Relaxed surfaces of La2NF (R-3m)

Miller indices refer to the conventional cell with roughly a = 3.8 Å, c = 18.4 Å. A slab's termination, or an adsorbate's site, needn't be the most stable one. Unless it was free, the lattice is the bulk crystal's, which may come from another functional.

A (0001) slab (2 F, 4 La and 2 N atoms), relaxed in RPBE with the first 3 atoms held:
8
Lattice="3.7207 0 0 -1.8604 3.2223 0 0 0 26.6874" pbc="T T F"
N 1.86 1.074 11.043
La 0 0 12.422
F 0 2.148 14.265
F 0 0 8.271
La 0 2.148 9.596
La 1.86 1.074 16.083
N 0 0 17.406
La 0 2.148 18.883

A (0001) slab (2 F, 4 La and 2 N atoms), relaxed in RPBE with the first 5 atoms held:
8
Lattice="3.7207 0 0 -1.8604 3.2223 0 0 0 26.6874" pbc="T T F"
La 0 2.148 6.554
N 0 0 8.031
La 1.86 1.074 9.354
F 0 2.148 11.172
La 0 0 13.015
N 1.86 1.074 14.465
La 0 2.148 15.871
F 0 0 17.193

A (0001) slab with N added as an adsorbate (6 F, 12 La and 7 N atoms), relaxed in RPBE with the first 15 atoms held:
25
Lattice="0 6.4445 0 -5.5811 3.2223 0 0 0 26.6874" pbc="T T F"
F 0 0 7.021
F -1.86 3.222 7.021
F -3.721 6.445 7.021
La -3.721 2.148 8.346
La 0 2.148 8.346
La -1.86 5.37 8.346
N -1.86 1.074 9.793
N -3.721 4.296 9.793
N 0 4.296 9.793
La 0 0 11.172
La -1.86 3.222 11.172
La -3.721 6.445 11.172
F -3.721 2.148 13.015
F 0 2.148 13.015
F -1.86 5.37 13.015
La -1.86 1.074 14.721
La -3.721 4.296 14.883
La 0 4.297 14.883
N -0.081 0.048 16.081
N -1.86 3.128 16.081
N -3.639 6.492 16.08
La -3.634 2.099 17.764
La -0.087 2.098 17.764
La -1.86 5.47 17.764
N -1.86 1.074 18.717
